Relaxed structures from a DFT study of these cases:
- W on In's site with added H near the interface of amorphous Al2O3 on bixbyite In2O3(001)
- W on In's site near the interface of amorphous Al2O3 on bixbyite In2O3(001)

They can include metastable forms and reference structures, such as a clean host or a free molecule. Learned potentials proposed many of the starting structures, and made any amorphous part.

A periodic cell (Al44HIn47O138W, charge +3, net moment 1 μB), relaxed in r2SCAN:
231
Lattice="10.1571 0 0 0 10.1571 0 0 0 26.5713" pbc="T T T"
O 8.847 6.361 0.02
O 6.549 4.082 0.072
O 2.011 4.523 0.308
O 3.914 9.499 0.31
In 2.725 7.802 0.953
In 7.914 2.717 1.103
In 0.123 4.971 1.116
In 0.252 9.865 1.062
In 5.328 0.59 1.22
In 2.743 2.78 1.243
In 7.642 7.78 1.157
In 5.396 5.446 1.28
O 9.343 1.262 2.077
O 1.245 6.461 2.128
O 6.337 9.117 2.123
O 4.247 4.036 2.215
O 4.043 6.804 2.333
O 1.756 9.187 2.392
O 3.702 1.337 2.527
O 8.766 4.142 2.479
O 6.836 6.356 2.53
O 9.113 8.684 2.466
O 6.541 1.758 2.599
O 1.403 3.643 2.684
In 7.851 0.136 3.305
In 2.695 5.255 3.296
In 0.509 7.769 3.633
In 4.952 2.674 3.745
In 10.005 2.676 3.667
In 5.55 7.769 3.655
In 2.697 0.155 3.97
In 7.818 5.224 4.052
O 4.031 8.724 4.743
O 1.373 1.693 4.812
O 6.469 3.677 4.816
O 9.139 6.807 4.793
O 6.824 9.192 4.843
O 8.772 1.264 4.857
O 3.682 4.136 4.888
O 1.756 6.348 4.867
O 6.345 6.437 5.231
O 1.28 9.104 5.191
O 4.124 1.333 5.26
O 9.23 4.024 5.251
In 0.179 0.484 6.186
In 2.705 2.697 6.183
In 7.802 2.686 6.195
In 5.243 4.891 6.204
In 0.185 5.577 6.186
In 2.697 7.768 6.178
In 7.784 7.769 6.177
In 5.253 9.955 6.169
O 6.364 1.342 7.145
O 1.277 4.031 7.185
O 4.121 6.423 7.171
O 9.218 9.105 7.162
O 6.816 4.102 7.548
O 3.67 9.187 7.522
O 1.733 1.27 7.561
O 9.128 1.72 7.632
O 4.037 3.647 7.65
O 8.754 6.345 7.555
O 1.365 6.805 7.632
O 6.444 8.725 7.611
In 7.784 0.141 8.34
In 2.694 5.219 8.371
In 0.514 2.681 8.717
In 5.579 2.665 8.706
In 4.893 7.769 8.688
In 9.975 7.761 8.717
In 2.693 0.14 9.05
In 7.785 5.217 9.058
O 6.801 1.221 9.886
O 4.031 1.694 9.89
O 9.137 3.626 9.909
O 3.648 6.349 9.911
O 6.424 6.803 9.864
O 1.343 8.736 9.878
O 8.743 9.195 9.921
O 1.728 4.105 9.954
O 1.247 1.331 10.341
O 6.384 4.022 10.281
O 9.19 6.404 10.34
O 4.118 9.113 10.284
In 5.228 0.475 11.242
In 7.777 2.625 11.201
In 0.154 4.852 11.246
In 5.219 5.551 11.162
In 2.722 7.787 11.219
In 7.757 7.79 11.217
In 2.676 2.645 11.261
In 0.129 9.952 11.261
O 4.125 4.002 12.104
O 1.302 6.385 12.228
O 6.3 9.056 12.244
O 9.171 1.303 12.368
O 6.424 1.738 12.544
O 6.879 6.229 12.616
O 4.098 6.843 12.625
O 1.297 3.624 12.712
O 8.592 4.057 12.733
O 9.106 8.701 12.653
O 1.717 9.133 12.662
O 3.605 1.283 12.789
In 2.766 5.243 13.286
In 7.659 0.074 13.457
In 4.919 2.703 13.736
In 0.466 7.68 13.676
In 10.061 2.558 13.837
In 5.491 7.787 13.892
W 7.723 5.254 14.008
In 2.617 0.042 14.206
O 9.115 6.287 14.41
O 6.638 3.707 14.837
O 3.801 4.201 14.75
O 7.111 8.747 14.858
O 6.157 6.075 15.036
O 4.248 9.166 14.987
O 1.093 1.237 15.081
O 5.975 1.334 15.07
O 2.137 6.287 15.122
O 8.675 0.922 15.247
O 8.999 3.595 15.389
O 0.939 8.708 15.498
Al 7.48 2.241 15.631
Al 4.892 0.319 16.014
Al 10.095 0.048 16.107
Al 2.938 4.862 16.149
H 9.481 6.524 16.074
O 1.475 3.75 16.211
Al 5.968 4.759 16.209
O 3.456 1.273 16.311
Al 7.34 8.861 16.545
Al 10.006 4.395 16.592
Al 1.543 7.245 16.568
Al 1.899 1.998 16.701
O 10.095 6.228 16.779
O 4.538 4.184 17.115
O 9.001 9.068 17.097
O 7.399 4.964 17.263
O 6.107 10.021 17.256
O 7.127 2.322 17.353
O 0.657 0.936 17.536
O 2.621 6.044 17.509
O 6.814 7.57 17.567
O 1.286 8.233 18.128
O 9.624 3.784 18.207
O 2.296 2.814 18.388
Al 4.03 3.217 18.532
Al 7.835 3.533 18.48
Al 9.699 8.254 18.546
Al 6.53 1.069 18.585
Al 7.324 6.197 18.62
O 4.199 8.688 18.658
Al 5.86 8.417 18.865
O 4.907 1.808 19.25
Al 2.738 5.808 19.231
Al 0.75 0.71 19.322
Al 0.884 3.543 19.274
Al 2.634 8.691 19.291
O 8.831 6.969 19.459
O 7.05 4.642 19.619
O 6.888 9.734 19.617
O 7.592 2.076 19.692
O 3.933 4.558 19.694
O 9.706 9.585 19.735
O 2.374 0.219 19.816
O 6.149 6.954 19.805
O 1.346 5.037 19.989
O 0.258 2.176 20.192
O 2.479 7.221 20.296
Al 3.967 0.971 20.746
Al 8.247 9.733 20.807
Al 6.033 5.569 20.901
Al 6.526 2.589 21.018
Al 8.624 6.77 21.317
Al 3.859 4.271 21.519
Al 9.355 2.325 21.65
O 3.215 2.465 21.55
O 4.478 6.102 21.644
O 5.648 1.192 21.684
O 5.58 3.925 21.673
Al 1.68 6.202 21.683
O 7.896 8.341 21.845
O 3.806 9.491 21.765
O 9.089 0.597 22.024
O 7.426 5.716 21.97
O 7.84 3.007 22.084
O 10.101 6.181 22.063
Al 4.037 7.694 22.262
O 2.419 4.686 22.438
O 0.194 3.433 22.541
Al 1.878 2.877 22.789
O 1.48 0.988 22.87
O 2.397 7.41 22.852
Al 2.942 0.017 23.164
Al 7.077 4.232 23.199
Al 0.012 0.103 23.412
Al 6.97 8.275 23.441
Al 5.765 1.163 23.473
Al 10.017 4.986 23.466
O 5.248 7.788 23.585
O 0.105 8.602 23.945
O 6.955 10.029 23.986
O 4.13 0.949 24.071
O 6.207 2.736 24.111
O 6.188 5.374 24.219
O 8.522 4.644 24.268
O 7.992 7.349 24.491
O 1.727 3.208 24.566
O 0.942 5.897 24.567
Al 1.786 7.745 24.565
O 2.503 9.4 24.63
O 9.528 1.115 24.76
Al 4.885 6.375 24.905
O 4.132 4.598 25.215
Al 2.375 4.925 25.236
Al 7.976 0.393 25.384
Al 7.527 5.763 25.366
Al 9.478 7.801 25.424
Al 5.315 3.304 25.543
O 3.178 6.831 25.459
Al 0.53 2.305 25.562
Al 3.268 0.509 25.726
O 6.057 6.748 26.315
O 0.923 8.1 26.305
O 8.654 9.19 26.314
O 4.269 2.041 26.398
O 1.641 1.207 26.502
O 6.97 1.23 26.486
O 9.65 3.256 26.563

A periodic cell (Al44HIn47O138W, charge +2, net moment 2 μB), relaxed in r2SCAN:
231
Lattice="10.1571 0 0 0 10.1571 0 0 0 26.5713" pbc="T T T"
O 8.84 6.356 0.013
O 6.549 4.085 0.061
O 2.004 4.514 0.298
O 3.913 9.493 0.301
In 2.718 7.798 0.953
In 7.911 2.715 1.101
In 0.122 4.965 1.118
In 0.247 9.862 1.062
In 5.322 0.586 1.219
In 2.74 2.778 1.243
In 7.642 7.776 1.157
In 5.394 5.446 1.279
O 9.339 1.262 2.065
O 1.244 6.462 2.118
O 6.335 9.115 2.113
O 4.245 4.031 2.204
O 4.041 6.801 2.324
O 1.755 9.187 2.381
O 3.699 1.335 2.517
O 8.759 4.141 2.469
O 6.834 6.354 2.521
O 9.112 8.684 2.457
O 6.537 1.758 2.588
O 1.395 3.647 2.674
In 7.848 0.136 3.306
In 2.693 5.255 3.298
In 0.507 7.768 3.633
In 4.95 2.674 3.744
In 10.002 2.677 3.668
In 5.548 7.769 3.656
In 2.694 0.155 3.969
In 7.816 5.225 4.051
O 4.025 8.725 4.731
O 8.77 1.267 4.847
O 1.373 1.695 4.799
O 6.468 3.679 4.806
O 9.134 6.808 4.781
O 6.819 9.193 4.832
O 3.682 4.136 4.877
O 1.752 6.351 4.858
O 4.122 1.334 5.248
O 9.229 4.026 5.24
O 6.342 6.438 5.22
O 1.275 9.106 5.18
In 0.178 0.486 6.186
In 2.703 2.698 6.183
In 7.8 2.69 6.196
In 5.242 4.894 6.205
In 0.181 5.579 6.187
In 2.693 7.771 6.178
In 7.782 7.77 6.176
In 5.25 9.958 6.17
O 6.361 1.348 7.138
O 1.276 4.033 7.175
O 4.118 6.428 7.162
O 9.214 9.107 7.152
O 1.731 1.273 7.549
O 6.814 4.109 7.54
O 8.752 6.347 7.544
O 3.667 9.193 7.51
O 9.127 1.724 7.621
O 4.036 3.651 7.639
O 1.363 6.808 7.622
O 6.442 8.729 7.6
In 7.781 0.147 8.338
In 2.691 5.222 8.371
In 0.511 2.686 8.716
In 5.578 2.671 8.708
In 4.891 7.774 8.684
In 9.973 7.765 8.715
In 2.691 0.146 9.047
In 7.786 5.221 9.057
O 6.802 1.228 9.885
O 4.03 1.701 9.884
O 9.135 3.634 9.903
O 3.648 6.351 9.907
O 6.423 6.807 9.856
O 1.34 8.744 9.867
O 8.738 9.203 9.914
O 1.726 4.113 9.952
O 1.246 1.341 10.332
O 6.384 4.026 10.279
O 9.189 6.416 10.336
O 4.117 9.115 10.275
In 5.229 0.479 11.236
In 7.783 2.635 11.203
In 0.152 4.861 11.25
In 5.219 5.557 11.16
In 2.716 7.787 11.21
In 7.748 7.801 11.21
In 0.121 9.966 11.249
In 2.677 2.655 11.258
O 4.132 4.008 12.11
O 1.303 6.388 12.238
O 6.289 9.061 12.252
O 9.177 1.315 12.379
O 6.432 1.743 12.546
O 6.874 6.24 12.621
O 4.095 6.856 12.632
O 9.091 8.714 12.65
O 1.7 9.134 12.646
O 1.31 3.63 12.723
O 8.597 4.073 12.747
O 3.618 1.288 12.785
In 2.774 5.248 13.293
In 7.658 0.08 13.456
In 4.934 2.711 13.73
In 0.443 7.687 13.664
In 10.082 2.556 13.843
In 5.479 7.805 13.899
W 7.713 5.271 14.011
In 2.619 0.033 14.163
O 9.111 6.29 14.443
O 6.654 3.714 14.848
O 3.823 4.205 14.761
O 7.107 8.751 14.862
O 6.14 6.086 15.044
O 4.237 9.203 15.019
O 1.139 1.23 15.111
O 5.994 1.343 15.081
O 2.165 6.279 15.143
O 8.693 0.908 15.261
O 9.021 3.56 15.421
O 0.935 8.694 15.504
Al 7.507 2.246 15.635
Al 4.896 0.354 16.036
Al 10.113 0.042 16.112
H 9.502 6.502 16.06
O 1.496 3.749 16.238
Al 5.961 4.76 16.202
Al 2.954 4.867 16.156
O 3.521 1.346 16.447
Al 7.348 8.867 16.544
Al 10.025 4.387 16.603
Al 1.547 7.239 16.568
Al 1.916 1.996 16.724
O 10.104 6.22 16.786
O 4.543 4.196 17.131
O 9.007 9.069 17.109
O 7.394 4.963 17.265
O 6.115 10.019 17.27
O 7.139 2.317 17.36
O 2.628 6.046 17.527
O 0.663 0.932 17.55
O 6.824 7.574 17.57
O 1.29 8.231 18.134
O 9.626 3.796 18.226
O 2.285 2.814 18.425
Al 4.027 3.192 18.516
Al 7.838 3.536 18.479
Al 9.704 8.25 18.548
Al 6.544 1.068 18.589
Al 7.323 6.196 18.615
O 4.207 8.699 18.679
Al 5.869 8.422 18.861
Al 2.754 5.798 19.24
Al 0.756 0.71 19.329
O 4.926 1.811 19.273
Al 0.882 3.547 19.293
Al 2.636 8.686 19.292
O 8.831 6.967 19.462
O 7.051 4.639 19.623
O 6.897 9.732 19.626
O 7.605 2.073 19.7
O 3.938 4.536 19.695
O 9.716 9.579 19.746
O 2.377 0.214 19.826
O 6.146 6.951 19.801
O 1.354 5.04 20.009
O 0.257 2.172 20.204
O 2.491 7.217 20.302
Al 3.97 0.962 20.746
Al 8.253 9.726 20.809
Al 6.028 5.562 20.893
Al 6.518 2.579 21.012
Al 8.619 6.765 21.315
Al 3.857 4.256 21.517
Al 9.344 2.32 21.649
O 3.216 2.452 21.559
O 4.475 6.092 21.64
O 5.648 1.181 21.69
O 5.58 3.918 21.677
Al 1.675 6.188 21.677
O 7.895 8.335 21.846
O 3.804 9.483 21.768
O 9.084 0.593 22.029
O 7.419 5.713 21.968
O 7.83 3 22.085
O 10.095 6.172 22.062
Al 4.027 7.684 22.252
O 2.419 4.674 22.441
O 0.187 3.427 22.541
Al 1.873 2.869 22.788
O 2.389 7.398 22.849
O 1.476 0.98 22.869
Al 2.94 0.012 23.162
Al 7.066 4.227 23.193
Al 0.009 0.098 23.413
Al 6.963 8.267 23.438
Al 5.762 1.156 23.476
Al 10.007 4.979 23.465
O 5.24 7.781 23.576
O 0.098 8.594 23.939
O 6.951 10.021 23.986
O 4.127 0.94 24.071
O 6.2 2.731 24.11
O 6.18 5.37 24.211
O 8.511 4.638 24.263
O 7.986 7.34 24.486
O 1.723 3.198 24.562
O 0.935 5.887 24.562
Al 1.78 7.737 24.562
O 2.496 9.394 24.626
O 9.525 1.109 24.758
Al 4.878 6.369 24.9
O 4.127 4.59 25.206
Al 2.37 4.917 25.228
Al 7.972 0.387 25.383
Al 7.516 5.754 25.366
Al 9.47 7.793 25.421
Al 5.31 3.3 25.542
O 3.171 6.823 25.45
Al 0.527 2.3 25.562
Al 3.263 0.504 25.725
O 6.048 6.743 26.306
O 0.917 8.09 26.295
O 8.649 9.184 26.307
O 4.264 2.038 26.392
O 1.638 1.201 26.495
O 6.964 1.23 26.477
O 9.644 3.255 26.554

A periodic cell (Al44HIn47O138W, charge +3, net moment 1 μB), relaxed in r2SCAN:
231
Lattice="10.1571 0 0 0 10.1571 0 0 0 26.5713" pbc="T T T"
O 6.516 4.08 0.104
O 2.008 4.542 0.305
O 3.913 9.516 0.327
In 2.72 7.819 0.955
In 7.908 2.74 1.108
In 0.117 4.998 1.098
In 7.638 7.798 1.147
In 0.248 9.881 1.061
In 5.326 0.607 1.234
In 2.736 2.8 1.251
In 5.393 5.467 1.275
O 9.343 1.282 2.083
O 1.238 6.476 2.132
O 6.338 9.132 2.13
O 4.24 4.059 2.225
O 4.042 6.823 2.334
O 1.751 9.204 2.401
O 3.7 1.358 2.539
O 8.769 4.166 2.478
O 6.836 6.376 2.528
O 9.109 8.699 2.466
O 6.54 1.775 2.617
O 1.402 3.662 2.69
In 7.853 0.154 3.307
In 2.692 5.273 3.296
In 0.508 7.789 3.634
In 10.005 2.695 3.666
In 5.552 7.786 3.655
In 4.95 2.696 3.75
In 2.697 0.173 3.974
In 7.82 5.244 4.05
O 4.035 8.742 4.75
O 1.374 1.714 4.821
O 6.471 3.698 4.825
O 9.142 6.825 4.801
O 8.774 1.282 4.865
O 3.682 4.158 4.9
O 1.759 6.367 4.872
O 6.828 9.21 4.851
O 6.349 6.456 5.236
O 1.283 9.121 5.2
O 4.127 1.352 5.271
O 9.232 4.043 5.255
In 0.182 0.504 6.19
In 2.708 2.716 6.189
In 7.806 2.704 6.199
In 5.248 4.91 6.209
In 0.19 5.594 6.188
In 2.701 7.785 6.181
In 7.787 7.787 6.18
In 5.258 9.973 6.172
O 6.369 1.359 7.156
O 1.28 4.05 7.199
O 4.127 6.441 7.181
O 9.222 9.124 7.168
O 3.677 9.204 7.53
O 1.737 1.289 7.572
O 9.132 1.742 7.644
O 6.822 4.119 7.561
O 8.761 6.364 7.566
O 1.372 6.822 7.638
O 6.451 8.742 7.622
O 4.042 3.665 7.661
In 7.79 0.16 8.345
In 2.7 5.237 8.377
In 0.521 2.699 8.727
In 5.586 2.683 8.712
In 4.9 7.786 8.694
In 9.983 7.78 8.717
In 2.703 0.159 9.055
In 7.795 5.231 9.067
O 6.811 1.24 9.899
O 4.041 1.716 9.905
O 9.15 3.647 9.933
O 3.655 6.364 9.923
O 6.431 6.812 9.877
O 1.353 8.751 9.883
O 8.752 9.212 9.924
O 1.74 4.123 9.971
O 6.393 4.037 10.298
O 4.123 9.132 10.292
O 1.26 1.352 10.351
O 9.203 6.418 10.355
In 5.235 0.494 11.248
In 7.786 2.644 11.211
In 5.223 5.564 11.172
In 2.732 7.803 11.228
In 7.768 7.803 11.217
In 2.686 2.666 11.278
In 0.175 4.873 11.262
In 0.143 9.969 11.257
O 4.133 4.021 12.137
O 6.313 9.07 12.228
O 1.32 6.403 12.254
O 9.189 1.323 12.37
O 6.436 1.754 12.564
O 6.888 6.234 12.646
O 4.11 6.857 12.637
O 9.12 8.717 12.645
O 1.311 3.648 12.745
O 1.726 9.156 12.666
O 3.615 1.313 12.807
O 8.597 4.051 12.778
In 2.784 5.265 13.326
In 7.683 0.095 13.43
In 0.472 7.71 13.681
In 4.937 2.724 13.755
In 10.062 2.574 13.857
In 5.513 7.8 13.887
W 7.733 5.261 14.037
In 2.618 0.067 14.212
O 9.131 6.301 14.415
O 3.89 4.272 14.796
O 7.129 8.779 14.818
O 6.673 3.718 14.908
O 4.264 9.185 14.954
O 1.083 1.242 15.092
O 5.969 1.385 15.114
O 6.191 6.092 15.077
O 2.15 6.278 15.163
O 8.668 0.916 15.255
O 9.023 3.589 15.457
O 0.938 8.705 15.513
Al 7.493 2.224 15.695
Al 4.881 0.33 15.999
H 9.531 6.464 15.988
Al 10.107 0.064 16.117
O 1.516 3.733 16.22
Al 5.925 4.765 16.218
Al 2.959 4.864 16.194
O 3.439 1.259 16.292
Al 7.348 8.95 16.499
Al 10.069 4.378 16.624
Al 1.533 7.234 16.6
Al 1.913 1.995 16.739
O 10.078 6.204 16.768
O 8.992 9.111 17.1
O 4.541 4.171 17.161
O 6.073 10.019 17.225
O 7.354 4.916 17.371
O 6.816 7.596 17.426
O 7.242 2.195 17.462
O 0.659 0.952 17.556
O 2.596 6.018 17.556
O 1.25 8.24 18.13
O 9.645 3.811 18.257
O 2.326 2.822 18.417
Al 7.869 3.502 18.445
Al 7.45 6.324 18.428
O 4.116 8.493 18.548
Al 4.072 3.207 18.591
Al 9.684 8.329 18.561
Al 6.51 0.925 18.654
Al 5.771 8.248 18.777
O 4.916 1.754 19.256
Al 0.927 3.545 19.331
Al 2.785 5.821 19.282
Al 2.603 8.681 19.282
Al 0.737 0.716 19.353
O 8.827 6.982 19.404
O 6.123 6.649 19.528
O 6.728 9.508 19.584
O 6.813 4.013 19.723
O 3.975 4.548 19.75
O 9.656 9.629 19.743
O 2.379 0.21 19.797
O 7.678 1.556 19.935
O 1.393 5.033 20.04
O 0.27 2.187 20.224
O 2.436 7.243 20.314
Al 8.113 9.948 20.745
Al 3.98 0.989 20.783
Al 5.99 5.432 20.8
Al 6.554 2.634 20.95
Al 8.592 6.858 21.309
O 3.187 2.486 21.55
Al 3.852 4.274 21.584
O 4.505 6.16 21.569
O 5.625 1.242 21.691
Al 9.341 2.311 21.685
Al 1.668 6.229 21.703
O 5.55 3.922 21.829
O 7.426 5.688 21.785
O 7.831 8.425 21.789
O 3.803 9.51 21.768
O 10.076 6.235 22.048
O 9.112 0.593 22.069
O 7.829 3.003 22.098
Al 4.047 7.713 22.262
O 0.19 3.455 22.544
O 2.424 4.719 22.49
Al 1.864 2.883 22.808
O 1.491 1 22.892
O 2.413 7.423 22.865
Al 2.951 0.029 23.182
Al 7.021 4.233 23.173
Al 0.019 0.11 23.422
Al 9.993 5.018 23.441
Al 6.954 8.347 23.41
Al 5.762 1.217 23.471
O 5.238 7.831 23.59
O 0.129 8.608 23.951
O 6.943 10.079 23.99
O 4.129 0.976 24.082
O 6.218 2.758 24.162
O 8.489 4.692 24.222
O 6.183 5.439 24.17
O 7.992 7.407 24.443
O 1.733 3.209 24.582
O 0.933 5.904 24.557
Al 1.788 7.759 24.572
O 2.514 9.412 24.648
O 9.537 1.121 24.781
Al 4.881 6.405 24.901
O 4.14 4.618 25.219
Al 2.373 4.932 25.224
Al 7.525 5.831 25.303
Al 7.968 0.42 25.386
Al 9.475 7.83 25.412
O 3.173 6.845 25.467
Al 0.527 2.317 25.573
Al 5.3 3.31 25.571
Al 3.268 0.525 25.739
O 6.064 6.767 26.302
O 0.918 8.116 26.316
O 8.646 9.208 26.31
O 4.257 2.051 26.416
O 1.636 1.222 26.521
O 6.972 1.236 26.513
O 9.639 3.281 26.557
O 8.837 6.391 26.555

A periodic cell (Al44HIn47O138W, charge +3, net moment 1 μB), relaxed in r2SCAN:
231
Lattice="10.1571 0 0 0 10.1571 0 0 0 26.5713" pbc="T T T"
O 6.513 4.067 0.108
O 2.009 4.535 0.305
O 3.914 9.51 0.334
In 2.723 7.81 0.951
In 7.912 2.732 1.105
In 0.118 4.993 1.091
In 7.639 7.79 1.143
In 0.252 9.871 1.057
In 5.332 0.601 1.234
In 2.74 2.792 1.249
In 5.396 5.459 1.274
O 9.35 1.272 2.087
O 1.241 6.465 2.137
O 6.343 9.125 2.136
O 4.244 4.053 2.23
O 4.046 6.817 2.337
O 1.755 9.196 2.405
O 3.708 1.352 2.545
O 8.777 4.156 2.481
O 6.841 6.367 2.531
O 9.113 8.688 2.469
O 6.547 1.768 2.622
O 1.412 3.652 2.695
In 7.861 0.145 3.308
In 2.698 5.265 3.297
In 0.516 7.783 3.635
In 10.014 2.685 3.665
In 5.56 7.777 3.656
In 4.96 2.69 3.751
In 2.707 0.164 3.975
In 7.831 5.236 4.05
O 1.384 1.707 4.826
O 6.482 3.689 4.835
O 9.155 6.816 4.809
O 4.048 8.734 4.758
O 8.784 1.272 4.871
O 3.694 4.153 4.906
O 1.772 6.36 4.88
O 6.839 9.201 4.858
O 6.361 6.447 5.241
O 1.296 9.113 5.208
O 4.139 1.344 5.277
O 9.244 4.035 5.261
In 0.195 0.497 6.192
In 2.721 2.71 6.188
In 7.82 2.695 6.203
In 5.261 4.902 6.212
In 0.204 5.585 6.192
In 2.716 7.778 6.187
In 7.8 7.777 6.183
In 5.271 9.965 6.176
O 6.384 1.349 7.165
O 1.297 4.045 7.209
O 4.147 6.435 7.194
O 9.236 9.117 7.173
O 3.698 9.194 7.543
O 1.755 1.282 7.577
O 6.837 4.111 7.577
O 8.776 6.358 7.579
O 1.39 6.813 7.649
O 6.469 8.729 7.634
O 9.147 1.735 7.654
O 4.058 3.656 7.666
In 7.808 0.147 8.35
In 2.724 5.231 8.382
In 0.541 2.69 8.73
In 5.602 2.678 8.716
In 4.923 7.777 8.709
In 10 7.779 8.719
In 2.724 0.158 9.06
In 7.813 5.223 9.079
O 6.827 1.232 9.902
O 4.06 1.722 9.926
O 9.18 3.647 9.944
O 3.682 6.353 9.94
O 6.456 6.803 9.911
O 1.374 8.751 9.881
O 8.775 9.205 9.939
O 1.774 4.111 9.978
O 6.411 4.024 10.327
O 4.144 9.13 10.304
O 1.28 1.348 10.36
O 9.221 6.408 10.367
In 7.82 2.619 11.2
In 5.246 5.556 11.201
In 2.741 7.805 11.23
In 7.808 7.786 11.238
In 5.256 0.494 11.25
In 2.696 2.659 11.3
In 0.227 4.883 11.256
In 0.175 9.958 11.274
O 4.134 4.032 12.197
O 1.346 6.416 12.248
O 6.356 9.075 12.214
O 9.229 1.336 12.379
O 6.47 1.74 12.574
O 4.121 6.874 12.647
O 6.835 6.193 12.747
O 9.153 8.706 12.665
O 1.749 9.157 12.675
O 3.613 1.318 12.832
O 1.362 3.672 12.774
O 8.674 4.054 12.762
In 7.743 0.091 13.424
In 2.801 5.301 13.364
In 4.947 2.725 13.731
In 0.52 7.699 13.739
In 5.509 7.872 13.834
In 10.095 2.61 13.879
W 7.847 5.206 14.031
In 2.586 0.067 14.262
O 9.161 6.308 14.335
O 6.637 3.767 14.842
O 7.127 8.795 14.821
O 4.073 4.481 14.89
O 4.282 9.214 14.94
O 1.052 1.286 15.095
O 5.922 1.452 15.143
O 2.061 6.28 15.142
O 8.637 0.95 15.264
O 6.176 6.229 15.292
O 8.993 3.703 15.406
O 0.972 8.78 15.507
Al 7.466 2.259 15.696
Al 4.851 0.362 16.011
H 6.519 6.814 16.024
Al 10.109 0.092 16.133
Al 5.71 4.671 16.13
O 1.475 3.784 16.199
Al 2.917 4.89 16.23
O 3.379 1.262 16.26
Al 7.379 9.049 16.496
Al 10.022 4.585 16.609
Al 1.421 7.212 16.63
Al 1.869 2.043 16.744
O 10.067 6.302 16.926
O 9.001 9.161 17.105
O 4.449 4.062 17.199
O 6.061 10.044 17.21
O 7.214 4.899 17.315
O 6.837 7.614 17.348
O 7.231 2.182 17.459
O 2.663 6.077 17.541
O 0.641 0.981 17.556
O 1.278 8.295 18.124
O 9.578 3.836 18.202
O 2.266 2.83 18.417
Al 7.813 3.539 18.383
Al 7.482 6.31 18.352
Al 9.704 8.256 18.511
Al 4.008 3.165 18.645
O 4.135 8.54 18.568
Al 6.498 0.911 18.67
Al 5.774 8.22 18.765
Al 0.716 0.698 19.346
O 4.886 1.72 19.264
Al 0.842 3.561 19.29
Al 2.759 5.812 19.266
Al 2.608 8.691 19.281
O 6.129 6.605 19.444
O 8.794 6.974 19.404
O 6.752 9.463 19.543
O 6.798 3.974 19.716
O 9.659 9.579 19.717
O 2.366 0.217 19.812
O 3.944 4.539 19.761
O 7.652 1.502 19.964
O 1.352 5.038 20.003
O 0.225 2.185 20.192
O 2.435 7.236 20.302
Al 8.13 9.916 20.719
Al 3.96 0.972 20.792
Al 5.991 5.412 20.755
Al 6.548 2.61 20.955
Al 8.579 6.847 21.288
O 4.527 6.167 21.545
O 3.182 2.482 21.553
Al 3.85 4.277 21.586
O 5.602 1.231 21.699
Al 9.327 2.295 21.669
Al 1.654 6.233 21.685
O 5.546 3.916 21.822
O 7.415 5.674 21.761
O 7.818 8.412 21.784
O 3.794 9.497 21.774
O 10.066 6.233 22.041
O 9.125 0.571 22.054
O 7.82 2.985 22.103
Al 4.048 7.702 22.255
O 0.181 3.441 22.531
O 2.41 4.724 22.469
Al 1.856 2.876 22.795
O 1.495 0.992 22.9
O 2.413 7.41 22.86
Al 2.951 0.016 23.19
Al 7.013 4.233 23.156
Al 0.02 0.101 23.413
Al 9.993 5.01 23.427
Al 6.949 8.341 23.403
Al 5.758 1.21 23.473
O 5.232 7.824 23.593
O 0.132 8.6 23.953
O 6.941 10.072 23.99
O 4.129 0.962 24.093
O 6.213 2.753 24.161
O 8.486 4.691 24.208
O 6.18 5.433 24.168
O 7.989 7.406 24.443
O 1.728 3.209 24.572
O 0.929 5.898 24.554
Al 1.787 7.748 24.565
O 2.514 9.398 24.656
O 9.537 1.111 24.777
Al 4.88 6.402 24.898
O 4.137 4.612 25.216
Al 2.369 4.924 25.221
Al 7.527 5.827 25.291
Al 7.969 0.411 25.383
Al 9.476 7.823 25.409
O 3.171 6.837 25.469
Al 0.527 2.309 25.564
Al 5.298 3.305 25.568
Al 3.269 0.515 25.741
O 6.064 6.76 26.303
O 0.916 8.106 26.322
O 8.648 9.2 26.312
O 4.259 2.045 26.422
O 1.638 1.217 26.519
O 6.978 1.224 26.518
O 9.642 3.272 26.555
O 8.837 6.381 26.552
